Relaxed structures from a DFT study of W at the coincidence interface of Rh(111) with O-terminated α-quartz SiO2(0001)

They can include metastable forms and reference structures, such as a clean host or a free molecule. Learned potentials proposed many of the starting structures, and made any amorphous part.

A periodic cell (O48Rh91Si20W), relaxed in r2SCAN with the first 25 atoms held:
160
Lattice="9.4058 2.3273 0 -6.7184 6.982 0 1.2485 0.1723 25.9086" pbc="T T T"
Si 6.759 2.801 22.11
Si -1.368 5.138 22.058
Si 3.538 5.823 22.062
Si 2.086 1.313 22.208
O 3.373 4.377 22.746
O -1.417 3.805 22.944
O 6.399 4.162 22.872
O -1.533 6.417 23.088
O -4.511 6.906 23.083
O 6.554 1.607 23.213
O 1.36 2.375 23.244
O 3.611 6.901 23.314
Rh -2.983 6.443 24.559
Rh 3.714 4.147 24.734
Rh -0.254 1.803 24.829
Rh 5.121 1.808 24.815
Rh 1.062 4.144 24.845
Rh 6.403 4.155 24.824
Rh -0.327 6.392 24.82
Rh 5.032 6.444 24.834
Rh 1.053 8.769 24.837
Rh 3.719 8.832 24.817
Rh 2.431 1.874 24.937
Rh -1.655 4.065 24.865
Rh 2.333 6.461 24.858
Rh 2.499 0.866 1.043
Rh 3.817 3.197 1.033
Rh 6.513 3.208 1.036
Rh -0.226 5.516 1.028
Rh 5.134 5.525 1.048
Rh 1.145 7.862 1.05
Rh -0.203 0.851 1.105
Rh -1.572 3.198 1.105
Rh 1.147 3.204 1.112
Rh -2.93 5.521 1.052
Rh 2.468 5.516 1.111
Rh -1.554 7.832 1.115
Rh 3.835 7.854 1.059
Rh 7.844 2.392 3.247
Rh -4.258 4.737 3.241
Rh 3.81 4.722 3.248
Rh -0.22 2.401 3.265
Rh 2.467 2.398 3.256
Rh 5.157 2.398 3.264
Rh -1.577 4.719 3.275
Rh 1.117 4.735 3.268
Rh 6.498 4.718 3.265
Rh -0.228 7.049 3.26
Rh 2.462 7.046 3.287
Rh -5.593 7.052 3.254
Rh -2.901 7.051 3.283
Rh 1.119 1.624 5.463
Rh 3.798 1.618 5.464
Rh 6.483 1.623 5.451
Rh -2.926 3.944 5.46
Rh -0.231 3.95 5.457
Rh 2.456 3.944 5.457
Rh 5.14 3.947 5.452
Rh 7.835 3.948 5.453
Rh -4.263 6.276 5.464
Rh -1.575 6.271 5.46
Rh 1.119 6.279 5.464
Rh 3.8 6.271 5.464
Rh 2.455 8.607 5.458
Rh 6.488 3.148 7.63
Rh -0.217 5.513 7.625
Rh 5.138 5.504 7.641
Rh 3.769 7.836 7.642
Rh 2.435 0.843 7.674
Rh -0.239 0.856 7.656
Rh -1.571 3.164 7.65
Rh 1.097 3.181 7.676
Rh 3.787 3.172 7.653
Rh -2.929 5.488 7.658
Rh 2.449 5.487 7.679
Rh -1.585 7.82 7.661
Rh 1.119 7.827 7.663
Rh 5.122 2.404 9.792
Rh -1.572 4.681 9.837
Rh 3.746 4.71 9.832
Rh -5.62 7.025 9.843
Rh -2.938 7.032 9.813
Rh -0.252 7.051 9.813
Rh -0.245 2.386 9.869
Rh 2.418 2.381 9.918
Rh 7.8 2.397 9.882
Rh 1.12 4.728 9.915
Rh 6.454 4.727 9.853
Rh 5.151 7.031 9.871
Rh 2.421 7.054 9.896
Rh 3.776 1.56 11.932
Rh 5.084 3.989 11.944
Rh -1.631 6.207 11.938
Rh 1.082 1.545 12.034
Rh 6.438 1.7 11.982
W -2.931 3.919 11.954
Rh 7.768 4.016 12.04
Rh 3.761 6.303 11.967
Rh 2.45 8.578 12.019
Rh -0.252 3.947 12.063
Rh -4.225 6.231 12.086
Rh 1.013 6.395 12.059
Rh 2.446 3.989 12.21
O 5.01 1.442 13.695
O 9.833 2.502 13.703
O 3.946 3.782 13.748
O 5.894 6.03 13.748
O 1.118 4.127 13.821
O 7.925 4.293 14.014
O 0.412 6.665 14.142
O -3.678 6.248 14.377
Rh -1.63 6.586 14.39
Si 4.404 2.598 14.748
Si 8.963 3.359 14.796
Si 1.203 5.413 14.83
Si -3.476 4.747 14.972
O 2.691 5.933 15.219
O -1.893 4.819 15.486
O 0.661 1.856 15.646
O 3.281 1.888 15.659
O 5.605 3.111 15.674
O 8.155 2.432 15.872
O 5.057 6.493 16.171
O 0.539 5.004 16.262
Si 1.956 1.6 16.554
Si 3.54 6.1 16.588
Si 6.755 2.55 16.662
Si -0.934 4.727 16.834
O -4.812 7.091 17.198
O -0.401 8.069 17.185
O -1.111 3.265 17.43
O 3.499 4.723 17.419
O 3.03 7.3 17.533
O 1.946 2.627 17.792
O 6.806 3.528 17.94
O -1.403 5.831 17.911
Si 3.778 8.525 18.289
Si 2.618 3.897 18.5
Si -0.914 7.271 18.494
Si 7.39 4.884 18.57
O 9.309 2.353 19.024
O 6.198 5.864 18.984
O 1.43 4.792 19.116
O 4.56 1.031 19.208
O 4.804 7.997 19.411
O 0.293 7.086 19.551
O 3.584 3.427 19.694
O -1.087 2.272 19.856
Si 5.699 6.874 20.139
Si 9.111 3.274 20.339
Si 1.047 5.851 20.274
Si 4.356 2.176 20.353
O 5.819 2.643 20.812
O 1.178 1.27 20.882
O -2.478 5.271 20.889
O 2.358 6.328 21.065
O 4.886 6.005 21.207
O 0.073 5.177 21.348
O 8.278 2.619 21.551
O 3.565 1.637 21.651

A periodic cell (O48Rh91Si20W), relaxed in r2SCAN with the first 25 atoms held:
160
Lattice="9.4058 2.3273 0 -6.7184 6.982 0 1.2485 0.1723 25.9086" pbc="T T T"
Si 6.759 2.801 22.11
Si -1.368 5.138 22.058
Si 3.538 5.823 22.062
Si 2.086 1.313 22.208
O 3.373 4.377 22.746
O -1.417 3.805 22.944
O 6.399 4.162 22.872
O -1.533 6.417 23.088
O -4.511 6.906 23.083
O 6.554 1.607 23.213
O 1.36 2.375 23.244
O 3.611 6.901 23.314
Rh -2.983 6.443 24.559
Rh 3.714 4.147 24.734
Rh -0.254 1.803 24.829
Rh 5.121 1.808 24.815
Rh 1.062 4.144 24.845
Rh 6.403 4.155 24.824
Rh -0.327 6.392 24.82
Rh 5.032 6.444 24.834
Rh 1.053 8.769 24.837
Rh 3.719 8.832 24.817
Rh 2.431 1.874 24.937
Rh -1.655 4.065 24.865
Rh 2.333 6.461 24.858
Rh 2.506 0.869 1.047
Rh 3.823 3.201 1.035
Rh 6.518 3.21 1.039
Rh -0.22 5.517 1.029
Rh 5.14 5.525 1.05
Rh 1.152 7.862 1.046
Rh -0.193 0.851 1.106
Rh -1.562 3.198 1.102
Rh 1.155 3.205 1.112
Rh -2.924 5.521 1.054
Rh 2.477 5.517 1.113
Rh -1.548 7.836 1.117
Rh 3.843 7.855 1.06
Rh 7.855 2.394 3.241
Rh -4.239 4.739 3.244
Rh -0.207 2.401 3.269
Rh 2.483 2.401 3.256
Rh 5.174 2.397 3.273
Rh -1.561 4.72 3.274
Rh 1.13 4.736 3.269
Rh 3.822 4.727 3.26
Rh 6.514 4.719 3.268
Rh -0.211 7.048 3.254
Rh -5.579 7.053 3.26
Rh -2.884 7.053 3.286
Rh 2.477 7.052 3.288
Rh 1.137 1.626 5.467
Rh 3.821 1.621 5.468
Rh 6.508 1.625 5.459
Rh -2.909 3.95 5.453
Rh 2.474 3.946 5.458
Rh 5.164 3.948 5.453
Rh 7.857 3.947 5.461
Rh -0.208 3.953 5.458
Rh -4.243 6.282 5.468
Rh -1.55 6.273 5.467
Rh 1.142 6.283 5.465
Rh 3.816 6.272 5.46
Rh 2.48 8.609 5.466
Rh -1.561 3.183 7.63
Rh 3.827 3.193 7.632
Rh -0.196 5.505 7.647
Rh 5.163 5.511 7.638
Rh -0.206 0.851 7.664
Rh 2.462 0.852 7.667
Rh 1.12 3.181 7.676
Rh 6.522 3.176 7.665
Rh -2.897 5.497 7.665
Rh 2.467 5.498 7.702
Rh -1.554 7.832 7.662
Rh 1.147 7.836 7.655
Rh 3.812 7.81 7.653
Rh 5.149 2.412 9.801
Rh 3.789 4.73 9.844
Rh 6.484 4.7 9.839
Rh -2.903 7.046 9.804
Rh -0.207 7.047 9.818
Rh 5.16 7.053 9.82
Rh -0.189 2.372 9.91
Rh 2.474 2.396 9.887
Rh 7.828 2.387 9.878
Rh -1.535 4.669 9.852
Rh 1.158 4.727 9.911
Rh -5.572 7.071 9.9
Rh 2.477 7.049 9.955
Rh -2.866 3.927 11.938
Rh 5.106 3.942 11.949
Rh -1.584 6.246 11.896
W 1.116 1.528 12.011
Rh 3.77 1.561 11.953
Rh 6.486 1.663 11.989
Rh -0.167 3.936 12.049
Rh 7.803 3.994 12.035
Rh 3.856 6.324 12.041
Rh 2.482 8.619 12.022
Rh -4.226 6.276 12.071
Rh 1.063 6.35 12.073
Rh 2.434 3.878 12.298
O 5.423 6.005 13.636
O 0.515 0.542 13.683
O 4.991 1.416 13.718
O 3.916 3.747 13.768
O 1.094 4.083 13.875
O 7.85 4.401 14.029
O 0.367 6.628 14.123
O -3.723 6.213 14.283
Rh -1.688 6.53 14.34
Si 4.364 2.557 14.765
Si 8.911 3.522 14.835
Si -3.616 4.675 14.842
Si 1.143 5.397 14.852
O 2.617 5.917 15.265
O -2.005 4.719 15.35
O 3.209 1.854 15.645
O 5.551 3.08 15.703
O 0.578 1.952 15.776
O 8.128 2.46 15.799
O 0.416 4.997 16.249
O 5 6.514 16.151
Si 1.915 1.599 16.594
Si 6.744 2.526 16.643
Si 3.505 6.084 16.605
Si -1.084 4.716 16.744
O -4.878 7.069 17.174
O -0.369 8.032 17.156
O -1.228 3.273 17.388
O 3.489 4.698 17.423
O 2.999 7.267 17.575
O -1.544 5.855 17.797
O 1.987 2.578 17.86
O 6.808 3.485 17.935
Si 3.759 8.503 18.299
Si -0.954 7.237 18.441
Si 2.635 3.88 18.53
Si 7.351 4.861 18.56
O 9.3 2.331 19.046
O 6.15 5.816 19.003
O 1.431 4.752 19.134
O 4.555 1.045 19.17
O 4.817 7.996 19.402
O 0.236 7.003 19.507
O 3.619 3.445 19.721
O -1.082 2.272 19.819
Si 5.699 6.869 20.14
Si 4.367 2.163 20.346
Si 9.11 3.284 20.338
Si 1.041 5.827 20.273
O 5.834 2.611 20.808
O 1.177 1.284 20.881
O -2.456 5.258 20.863
O 2.359 6.323 21.05
O 4.894 6.026 21.231
O 0.087 5.174 21.376
O 3.567 1.62 21.638
O 8.282 2.642 21.559

A slab (O48Rh91Si20W), relaxed in r2SCAN with the first 25 atoms held:
160
Lattice="9.4058 2.3273 0 -6.7184 6.982 0 0 0 39.36" pbc="T T F"
Si 6.759 2.801 15.211
Si -1.368 5.138 15.159
Si 3.538 5.823 15.162
Si 2.086 1.313 15.308
O 3.373 4.377 15.846
O -1.417 3.805 16.044
O 6.399 4.162 15.973
O -1.533 6.417 16.189
O -4.511 6.906 16.183
O 1.36 2.375 16.344
O -0.164 8.589 16.314
O 3.611 6.901 16.414
Rh -2.983 6.443 17.659
Rh 3.714 4.147 17.835
Rh -0.254 1.803 17.93
Rh 5.121 1.808 17.916
Rh 1.062 4.144 17.946
Rh 6.403 4.155 17.924
Rh -0.327 6.392 17.92
Rh 5.032 6.444 17.935
Rh -5.687 6.505 17.917
Rh 1.053 8.769 17.938
Rh 2.431 1.874 18.037
Rh -1.655 4.065 17.965
Rh 2.333 6.461 17.959
O -1.009 1.525 6.526
O 3.761 2.567 6.521
O -4.144 4.896 6.54
O 0.38 6.109 6.499
O 3.197 3.739 7.468
O -4.701 6.044 7.518
O -0.065 7.27 7.525
O -1.518 2.646 7.562
Si 0.859 6.036 8.043
Si -0.592 1.414 8.086
Si 4.125 2.561 8.099
Si -3.801 4.83 8.121
O 2.369 6.276 8.49
O 0.896 1.685 8.585
O 5.583 2.91 8.637
O -2.352 5.139 8.699
O 3.455 1.51 9.122
O 8.155 2.642 9.066
O 0.23 5.001 9.104
O 4.898 6.105 9.117
Si 1.969 1.364 9.742
Si 6.69 2.545 9.749
Si 3.395 5.96 9.691
Si -1.219 4.814 9.792
O 3.218 4.479 10.316
O -4.935 6.851 10.319
O -0.27 8.048 10.334
O -1.294 3.297 10.351
O 3.125 7.011 10.892
O 1.785 2.402 10.974
O 6.607 3.58 10.987
O -1.402 5.821 11.045
Si -5.678 6.043 11.511
Si -2.097 2.58 11.568
Si 2.479 3.737 11.56
Si -0.883 7.244 11.599
O -3.243 3.577 12.082
O 1.359 4.685 12.22
O 2.532 9.229 12.166
O -2.123 8.007 12.302
O 3.555 3.38 12.708
O -4.619 5.713 12.672
O 0.303 7.036 12.678
O -1.087 2.247 12.792
Si -3.704 4.544 13.283
Si -0.312 0.958 13.398
Si 4.353 2.175 13.425
Si 1.047 5.783 13.367
O 5.796 2.666 13.923
O 1.147 1.295 13.987
O -2.454 5.268 13.988
O 2.383 6.271 14.119
O 4.921 5.983 14.359
O 0.096 5.159 14.494
O 8.267 2.674 14.641
O 3.553 1.639 14.727
Rh 5.075 3.375 20.045
Rh 7.771 3.386 20.047
Rh 1.029 5.693 20.043
Rh 1.055 1.03 20.12
Rh 3.757 1.043 20.055
Rh -3.013 3.376 20.058
Rh -0.313 3.376 20.119
Rh 2.403 3.381 20.12
Rh -4.314 5.704 20.069
Rh -1.672 5.698 20.059
Rh 3.727 5.692 20.122
Rh -0.295 8.011 20.128
Rh 2.404 8.041 20.059
Rh -2.987 4.92 22.25
Rh -1.64 2.578 22.279
Rh 1.047 2.579 22.292
Rh 3.737 2.576 22.26
Rh 6.425 2.579 22.285
Rh 9.104 2.574 22.257
Rh -0.305 4.903 22.292
Rh 2.389 4.912 22.279
Rh 5.077 4.904 22.265
Rh -4.326 7.231 22.268
Rh -1.629 7.235 22.294
Rh 1.043 7.228 22.274
Rh 3.732 7.231 22.295
Rh -0.293 1.802 24.468
Rh 2.399 1.8 24.479
Rh 5.076 1.802 24.484
Rh -1.65 4.133 24.469
Rh 1.042 4.137 24.472
Rh 3.737 4.127 24.464
Rh 6.417 4.132 24.466
Rh -5.67 6.457 24.473
Rh -2.985 6.459 24.472
Rh -0.298 6.461 24.486
Rh 2.393 6.463 24.473
Rh 5.078 6.459 24.472
Rh 1.045 8.787 24.475
Rh 2.37 3.378 26.645
Rh 7.781 3.371 26.646
Rh 1.05 1.038 26.677
Rh 3.738 1.031 26.687
Rh -2.986 3.352 26.668
Rh -0.294 3.357 26.68
Rh 5.072 3.36 26.673
Rh -4.324 5.687 26.682
Rh -1.636 5.672 26.667
Rh 1.042 5.699 26.676
Rh 3.735 5.686 26.687
Rh -0.297 8.021 26.703
Rh 2.394 8.024 26.676
Rh 2.388 4.914 28.847
Rh -1.639 2.596 28.851
Rh 1.054 2.584 28.865
Rh 3.734 2.579 28.868
Rh 6.415 2.582 28.873
Rh 9.099 2.592 28.858
Rh -2.975 4.915 28.857
Rh -0.293 4.919 28.863
Rh 5.081 4.911 28.859
Rh -4.324 7.241 28.863
Rh 1.048 7.243 28.86
Rh 3.736 7.243 28.863
Rh -1.641 7.256 28.927
Rh -0.326 1.807 31.009
Rh 2.406 1.795 31.035
W 5.07 1.948 31.009
Rh 1.064 4.116 31.01
Rh 3.753 4.138 31.036
Rh 6.421 4.128 31.036
Rh -1.617 4.163 31.021
Rh -3.059 6.411 31.046
Rh -0.229 6.419 31.048
Rh 5.063 6.446 31.014
Rh -5.664 6.466 31.02
Rh 2.382 6.498 31.019
Rh 1.024 8.772 31.039
Rh -1.654 7.534 32.847

A slab (O48Rh91Si20W, net moment 4.1 μB), relaxed in r2SCAN with the first 25 atoms held:
160
Lattice="9.4058 2.3273 0 -6.7184 6.982 0 0 0 39.36" pbc="T T F"
Si 6.759 2.801 15.211
Si -1.368 5.138 15.159
Si 3.538 5.823 15.162
Si 2.086 1.313 15.308
O 3.373 4.377 15.846
O -1.417 3.805 16.044
O 6.399 4.162 15.973
O -1.533 6.417 16.189
O -4.511 6.906 16.183
O 1.36 2.375 16.344
O -0.164 8.589 16.314
O 3.611 6.901 16.414
Rh -2.983 6.443 17.659
Rh 3.714 4.147 17.835
Rh -0.254 1.803 17.93
Rh 5.121 1.808 17.916
Rh 1.062 4.144 17.946
Rh 6.403 4.155 17.924
Rh -0.327 6.392 17.92
Rh 5.032 6.444 17.935
Rh -5.687 6.505 17.917
Rh 1.053 8.769 17.938
Rh 2.431 1.874 18.037
Rh -1.655 4.065 17.965
Rh 2.333 6.461 17.959
O -1.016 1.532 6.526
O 3.754 2.574 6.521
O -4.138 4.88 6.537
O 0.385 6.105 6.499
O 3.19 3.742 7.473
O -4.693 6.037 7.506
O -0.061 7.268 7.521
O -1.525 2.649 7.566
Si 0.862 6.035 8.043
Si -0.598 1.417 8.086
Si 4.119 2.562 8.098
Si -3.796 4.825 8.117
O 2.371 6.278 8.492
O 0.89 1.685 8.585
O 5.577 2.909 8.637
O -2.348 5.139 8.696
O 3.45 1.508 9.118
O 8.15 2.64 9.062
O 0.232 5.003 9.107
O 4.9 6.107 9.12
Si 1.965 1.363 9.741
Si 6.686 2.545 9.747
Si 3.397 5.96 9.693
Si -1.218 4.814 9.792
O 3.218 4.478 10.316
O -4.94 6.85 10.318
O -0.273 8.048 10.334
O -1.294 3.297 10.352
O 3.125 7.008 10.895
O 1.785 2.401 10.973
O 6.606 3.58 10.986
O -1.405 5.821 11.044
Si -5.678 6.041 11.512
Si -2.098 2.58 11.568
Si 2.478 3.736 11.56
Si -0.884 7.243 11.599
O -3.244 3.576 12.082
O 1.358 4.684 12.221
O 2.531 9.227 12.168
O -2.124 8.007 12.302
O 3.554 3.38 12.708
O -4.616 5.714 12.671
O 0.302 7.035 12.678
O -1.088 2.245 12.791
Si -3.703 4.544 13.283
Si -0.313 0.957 13.398
Si 4.353 2.174 13.426
Si 1.046 5.783 13.368
O 5.796 2.665 13.923
O 1.147 1.295 13.986
O -2.452 5.267 13.986
O 2.383 6.27 14.119
O 4.921 5.985 14.359
O 0.097 5.159 14.496
O 8.267 2.674 14.643
O 3.554 1.64 14.728
Rh 5.072 3.378 20.045
Rh 7.768 3.387 20.049
Rh 1.029 5.693 20.044
Rh 1.054 1.032 20.12
Rh 3.756 1.044 20.054
Rh -3.016 3.377 20.058
Rh -0.315 3.377 20.118
Rh 2.401 3.382 20.122
Rh -4.317 5.705 20.072
Rh -1.674 5.7 20.059
Rh 3.724 5.695 20.125
Rh -0.297 8.013 20.127
Rh 2.402 8.043 20.059
Rh -1.642 2.579 22.279
Rh 1.043 2.584 22.292
Rh 3.733 2.578 22.258
Rh 6.423 2.582 22.284
Rh 9.101 2.578 22.261
Rh -2.989 4.923 22.251
Rh -0.312 4.907 22.289
Rh 2.382 4.918 22.284
Rh 5.074 4.906 22.268
Rh -4.329 7.236 22.27
Rh -1.633 7.238 22.292
Rh 1.038 7.233 22.274
Rh 3.731 7.236 22.298
Rh -0.302 1.81 24.478
Rh 2.393 1.806 24.48
Rh 5.072 1.806 24.48
Rh -1.653 4.141 24.475
Rh 1.037 4.14 24.479
Rh 3.735 4.132 24.458
Rh 6.415 4.136 24.47
Rh -5.674 6.467 24.475
Rh -2.987 6.465 24.473
Rh -0.305 6.465 24.485
Rh 2.385 6.463 24.47
Rh 5.071 6.467 24.467
Rh 1.039 8.794 24.478
Rh -3.005 3.372 26.64
Rh 2.394 3.383 26.646
Rh 2.391 8.008 26.646
Rh 1.036 1.045 26.675
Rh 3.725 1.043 26.685
Rh -0.303 3.361 26.686
Rh 5.076 3.367 26.678
Rh 7.761 3.367 26.678
Rh -4.34 5.698 26.685
Rh -1.644 5.688 26.69
Rh 1.038 5.691 26.68
Rh 3.73 5.694 26.679
Rh -0.295 8.025 26.703
Rh -1.64 2.596 28.888
Rh 1.04 2.585 28.889
Rh 3.725 2.593 28.858
Rh 6.407 2.589 28.878
Rh 9.097 2.6 28.885
Rh -2.991 4.916 28.857
Rh -0.305 4.93 28.876
Rh 2.385 4.925 28.851
Rh 5.07 4.917 28.852
Rh -4.324 7.244 28.871
Rh -1.648 7.247 28.89
Rh 1.046 7.248 28.862
Rh 3.732 7.246 28.857
W -0.303 1.818 30.918
Rh 1.032 4.11 31.043
Rh 3.689 4.145 31.013
Rh 6.449 4.157 31.044
Rh 5.086 6.437 31.015
Rh -5.707 6.495 31.041
Rh 2.403 6.503 31.015
Rh 2.344 1.79 31.052
Rh 5.079 1.922 31.058
Rh -1.607 4.128 31.054
Rh -3.088 6.426 31.056
Rh -0.216 6.412 31.061
Rh 1.034 8.847 31.054
Rh -1.652 7.248 32.869

A slab (O48Rh91Si20W, net moment 4.2 μB), relaxed in r2SCAN with the first 25 atoms held:
160
Lattice="9.4058 2.3273 0 -6.7184 6.982 0 0 0 39.36" pbc="T T F"
Si 6.759 2.801 15.211
Si -1.368 5.138 15.159
Si 3.538 5.823 15.162
Si 2.086 1.313 15.308
O 3.373 4.377 15.846
O -1.417 3.805 16.044
O 6.399 4.162 15.973
O -1.533 6.417 16.189
O -4.511 6.906 16.183
O 1.36 2.375 16.344
O -0.164 8.589 16.314
O 3.611 6.901 16.414
Rh -2.983 6.443 17.659
Rh 3.714 4.147 17.835
Rh -0.254 1.803 17.93
Rh 5.121 1.808 17.916
Rh 1.062 4.144 17.946
Rh 6.403 4.155 17.924
Rh -0.327 6.392 17.92
Rh 5.032 6.444 17.935
Rh -5.687 6.505 17.917
Rh 1.053 8.769 17.938
Rh 2.431 1.874 18.037
Rh -1.655 4.065 17.965
Rh 2.333 6.461 17.959
O -1.008 1.523 6.527
O 3.76 2.566 6.522
O -4.146 4.894 6.541
O 0.38 6.109 6.501
O 3.198 3.738 7.469
O -4.701 6.043 7.519
O -0.064 7.27 7.525
O -1.518 2.645 7.562
Si 0.859 6.036 8.044
Si -0.591 1.414 8.087
Si 4.126 2.56 8.099
Si -3.801 4.829 8.121
O 2.369 6.276 8.491
O 0.896 1.685 8.587
O 5.584 2.908 8.637
O -2.351 5.137 8.698
O 3.456 1.509 9.123
O 8.156 2.642 9.067
O 0.23 5.002 9.107
O 4.898 6.104 9.117
Si 1.97 1.363 9.743
Si 6.691 2.545 9.749
Si 3.395 5.959 9.692
Si -1.219 4.814 9.793
O 3.217 4.478 10.316
O -4.935 6.85 10.32
O -0.269 8.048 10.335
O -1.294 3.297 10.352
O 3.126 7.01 10.893
O 1.786 2.4 10.976
O 6.606 3.58 10.987
O -1.406 5.822 11.044
Si -5.678 6.042 11.512
Si -2.098 2.58 11.569
Si 2.478 3.737 11.56
Si -0.883 7.244 11.599
O -3.243 3.576 12.083
O 1.358 4.684 12.221
O 2.532 9.228 12.166
O -2.123 8.008 12.302
O 3.555 3.381 12.708
O -4.618 5.713 12.673
O 0.302 7.035 12.678
O -1.087 2.246 12.792
Si -3.703 4.544 13.284
Si -0.313 0.957 13.398
Si 4.353 2.175 13.425
Si 1.047 5.783 13.368
O 5.796 2.666 13.923
O 1.147 1.296 13.987
O -2.453 5.268 13.987
O 2.384 6.27 14.119
O 4.922 5.984 14.36
O 0.096 5.159 14.495
O 8.267 2.674 14.642
O 3.553 1.639 14.727
Rh 5.075 3.373 20.046
Rh 7.771 3.383 20.046
Rh 1.03 5.691 20.043
Rh 1.056 1.027 20.118
Rh 3.758 1.04 20.054
Rh -3.014 3.375 20.058
Rh -0.313 3.374 20.117
Rh 2.404 3.378 20.123
Rh -4.313 5.701 20.071
Rh -1.67 5.695 20.063
Rh 3.727 5.69 20.124
Rh -0.296 8.009 20.128
Rh 2.404 8.038 20.058
Rh -1.638 2.571 22.275
Rh 1.049 2.576 22.289
Rh 3.739 2.573 22.262
Rh 6.427 2.578 22.285
Rh 9.106 2.571 22.257
Rh -2.988 4.917 22.256
Rh -0.307 4.897 22.292
Rh 2.389 4.909 22.284
Rh 5.079 4.901 22.267
Rh -4.326 7.229 22.267
Rh -1.625 7.233 22.296
Rh 1.045 7.224 22.273
Rh 3.731 7.227 22.296
Rh -0.295 1.799 24.473
Rh 2.397 1.798 24.479
Rh 5.079 1.801 24.483
Rh -1.644 4.129 24.466
Rh 1.048 4.129 24.478
Rh 3.737 4.122 24.471
Rh 6.42 4.128 24.469
Rh -2.985 6.45 24.466
Rh -5.67 6.454 24.472
Rh -0.3 6.458 24.479
Rh 2.394 6.459 24.477
Rh 5.076 6.453 24.477
Rh 1.047 8.786 24.476
Rh -2.966 3.359 26.64
Rh 1.033 5.696 26.65
Rh 1.047 1.031 26.674
Rh 3.733 1.008 26.655
Rh -0.286 3.351 26.685
Rh 2.387 3.359 26.674
Rh 5.078 3.356 26.679
Rh 7.766 3.36 26.68
Rh -4.332 5.673 26.684
Rh -1.635 5.678 26.679
Rh 3.734 5.681 26.69
Rh -0.297 8.02 26.701
Rh 2.396 8.012 26.675
Rh -1.64 2.594 28.861
Rh 1.05 2.574 28.868
Rh 3.739 2.582 28.886
Rh 6.426 2.577 28.879
Rh 9.105 2.577 28.871
Rh -2.979 4.913 28.856
Rh -0.299 4.912 28.864
Rh 2.4 4.903 28.879
Rh 5.074 4.901 28.886
Rh -4.314 7.231 28.859
Rh -1.637 7.23 28.869
Rh 1.043 7.232 28.86
Rh 3.738 7.24 28.869
W 3.733 4.129 30.921
Rh -0.268 1.807 31.023
Rh 2.377 1.834 31.038
Rh -1.666 4.126 31.024
Rh 1.093 4.125 31.043
Rh 6.418 4.13 31.038
Rh -5.681 6.437 31.026
Rh -3.04 6.444 31.042
Rh 2.429 6.448 31.041
Rh 5.068 6.425 31.041
Rh 1.042 8.807 31.036
Rh 5.059 1.916 31.074
Rh -0.191 6.395 31.052
Rh -1.591 7.212 32.88
